Relaxed point defects in TeCuLi (F-43m)

Each is one defect in a periodic cell, named by the atoms that it adds and removes. Nearby atoms may have rearranged, and its site needn't be the most stable one. Unless it was free, the lattice is the bulk crystal's, which may come from another functional.

Sb in place of one Te atom (Cu36Li36SbTe35, charge -1), relaxed in r2SCAN+rVV10:
108
Lattice="0 -6.1823 12.3646 12.3646 0 6.1823 -6.1823 12.3646 0" pbc="T T T"
Cu 1.475 1.48 1.476
Cu -1.548 4.626 1.548
Li -1.544 7.724 1.54
Li -4.673 10.853 1.512
Te 3.102 -0.008 3.096
Te 0.001 3.098 3.097
Te -3.09 6.177 3.095
Te 0.003 9.266 3.087
Cu 1.549 -1.55 4.625
Li 1.549 1.546 4.613
Cu 4.636 1.529 4.631
Li 7.75 1.544 4.636
Cu -1.552 1.552 4.623
Li -1.541 4.635 4.637
Cu 1.533 4.636 4.63
Li 4.639 4.638 4.631
Li -4.637 7.726 4.639
Cu -1.548 7.729 4.631
Li 1.551 7.728 4.636
Cu 4.63 7.736 4.627
Li -1.539 10.823 4.635
Cu 1.555 10.812 4.631
Te 0.002 0.007 6.167
Te 6.199 -0.004 6.187
Te -3.093 3.092 6.182
Te 3.095 3.09 6.18
Te 9.269 3.097 6.184
Te -0.002 6.185 6.179
Te 6.176 6.192 6.18
Te -3.085 9.273 6.181
Te 3.087 9.264 6.176
Li 1.543 -1.544 7.721
Cu 4.64 -1.546 7.721
Li 7.753 -1.547 7.727
Li -1.547 1.545 7.723
Cu 1.541 1.545 7.722
Li 4.644 1.544 7.722
Cu 7.738 1.548 7.727
Li 10.858 1.516 7.694
Cu -1.554 4.649 7.725
Li 1.543 4.64 7.722
Cu 4.636 4.638 7.722
Li 7.729 4.64 7.721
Cu -4.633 7.73 7.734
Li -1.545 7.726 7.729
Cu 1.547 7.732 7.712
Li 4.638 7.748 7.726
Cu 7.729 7.734 7.731
Cu 4.703 10.882 7.658
Te 0.005 -3.085 9.262
Te 3.097 0.002 9.267
Te 9.271 0.005 9.276
Te -0.002 3.089 9.27
Te 6.181 3.093 9.274
Te -3.085 6.185 9.265
Te 3.091 6.18 9.273
Te 0.005 9.275 9.267
Te 6.189 9.263 9.282
Li 1.511 -4.669 10.85
Li -1.542 -1.563 10.818
Cu 1.547 -1.555 10.811
Li 4.641 -1.548 10.82
Cu 7.733 -1.537 10.808
Li 10.82 -1.542 10.799
Cu -1.552 1.543 10.829
Li 1.542 1.541 10.816
Cu 4.637 1.543 10.817
Li 7.733 1.542 10.818
Li -1.569 4.637 10.818
Cu 1.54 4.638 10.816
Li 4.639 4.639 10.821
Cu 7.726 4.637 10.819
Cu -1.557 7.734 10.809
Li 1.543 7.73 10.818
Cu 4.647 7.727 10.818
Cu -4.707 4.701 10.88
Te 3.099 -3.086 12.354
Te 9.276 -3.094 12.361
Te 0.007 -0.015 12.363
Te 6.186 -0.002 12.363
Te -3.085 3.08 12.369
Te 3.087 3.085 12.358
Sb -6.182 6.181 12.362
Te -0.013 6.18 12.354
Te 6.185 6.174 12.375
Cu 7.728 -4.652 13.908
Li 4.617 -4.637 13.905
Li 1.548 -1.566 13.907
Cu 4.63 -1.553 13.896
Li 7.73 -1.548 13.91
Cu 10.829 -1.547 13.907
Cu 1.541 1.54 13.906
Li 4.64 1.542 13.91
Cu 7.719 1.547 13.911
Cu -1.556 4.63 13.91
Li 1.543 4.642 13.906
Cu 4.632 4.631 13.916
Li 7.73 4.636 13.929
Li 4.638 7.726 13.926
Te 6.177 3.082 15.445
Te 3.085 6.174 15.446
Te 6.183 -3.097 15.454
Te 3.089 -0.006 15.45
Te 9.276 -0.004 15.454
Cu 7.727 -1.55 17.009
Li 7.727 1.564 17
Li 4.675 4.669 17.033
Cu 10.886 -4.704 17.065

Sb in place of one Te atom (Cu36Li36SbTe35, atomic moments summing to 0.8 μB), relaxed in r2SCAN+rVV10:
108
Lattice="0 -6.1823 12.3646 12.3646 0 6.1823 -6.1823 12.3646 0" pbc="T T T"
Cu 1.494 1.498 1.484
Cu -1.554 4.624 1.548
Li -1.547 7.72 1.543
Li -4.672 10.829 1.514
Te 3.085 0 3.085
Te -0.004 3.095 3.092
Te -3.096 6.185 3.094
Te 3.088 6.184 3.089
Te -0.001 9.275 3.089
Cu 1.544 -1.549 4.626
Li 1.539 1.543 4.623
Cu 4.628 1.536 4.631
Li 7.734 1.547 4.641
Cu -1.558 1.552 4.625
Li -1.548 4.631 4.633
Cu 1.53 4.638 4.627
Li 4.634 4.639 4.637
Li -4.644 7.724 4.64
Cu -1.554 7.729 4.633
Li 1.545 7.727 4.637
Cu 4.626 7.74 4.627
Li -1.551 10.818 4.634
Cu 1.548 10.813 4.631
Te -0.007 0.009 6.172
Te 6.181 0.003 6.182
Te 3.086 3.095 6.179
Te 9.262 3.104 6.185
Te -0.005 6.188 6.175
Te 6.171 6.197 6.181
Te -3.094 9.279 6.182
Te 3.082 9.272 6.184
Cu 4.705 10.883 7.645
Li 1.537 -1.543 7.726
Cu 4.631 -1.545 7.723
Li 7.738 -1.544 7.728
Li -1.551 1.548 7.726
Cu 1.537 1.544 7.723
Li 4.634 1.547 7.726
Li 10.84 1.511 7.692
Cu 7.728 1.551 7.728
Cu -1.554 4.647 7.725
Li 1.538 4.64 7.723
Cu 4.63 4.641 7.722
Li 7.72 4.641 7.725
Cu -4.639 7.729 7.737
Li -1.547 7.727 7.725
Cu 1.54 7.732 7.713
Li 4.633 7.742 7.729
Cu 7.725 7.736 7.732
Te -0.002 -3.08 9.268
Te 6.181 -3.085 9.27
Te 3.091 0.007 9.271
Te 9.262 0.011 9.276
Te -0.002 3.094 9.273
Te 6.172 3.098 9.276
Te -3.082 6.19 9.268
Te 3.083 6.185 9.273
Te 6.18 9.27 9.282
Li 1.517 -4.665 10.842
Li -1.548 -1.556 10.82
Cu 1.543 -1.558 10.813
Li 4.639 -1.543 10.819
Cu 7.725 -1.534 10.812
Li 10.813 -1.541 10.803
Cu -1.551 1.543 10.828
Li 1.54 1.542 10.821
Cu 4.631 1.545 10.82
Li 7.724 1.546 10.819
Li -1.564 4.637 10.82
Cu 1.538 4.637 10.818
Li 4.632 4.642 10.822
Cu 7.72 4.639 10.819
Cu -1.556 7.733 10.813
Li 1.542 7.732 10.818
Cu 4.641 7.729 10.818
Cu -4.708 4.7 10.89
Sb 0.005 -6.171 12.366
Te 3.097 -3.081 12.36
Te 9.27 -3.088 12.366
Te 0.005 -0.01 12.367
Te 6.182 0.006 12.369
Te -3.085 3.085 12.368
Te 3.086 3.093 12.366
Te 9.266 3.099 12.366
Te -0.004 6.186 12.364
Te 6.179 6.179 12.377
Li 4.622 -4.638 13.906
Cu 7.727 -4.645 13.912
Li 1.543 -1.563 13.91
Cu 4.628 -1.542 13.901
Li 7.726 -1.545 13.912
Cu 10.82 -1.542 13.91
Cu 1.537 1.541 13.906
Li 4.638 1.547 13.915
Cu 7.712 1.557 13.916
Cu -1.557 4.631 13.91
Li 1.545 4.64 13.915
Cu 4.626 4.633 13.918
Li 7.728 4.639 13.929
Li 4.635 7.727 13.921
Te 6.177 -3.089 15.458
Te 9.269 0.006 15.456
Te 6.177 3.095 15.454
Te 3.091 6.186 15.464
Cu 7.72 -1.541 17.007
Li 7.722 1.561 17.003
Li 4.664 4.657 17.041
Cu 10.874 -4.694 17.065
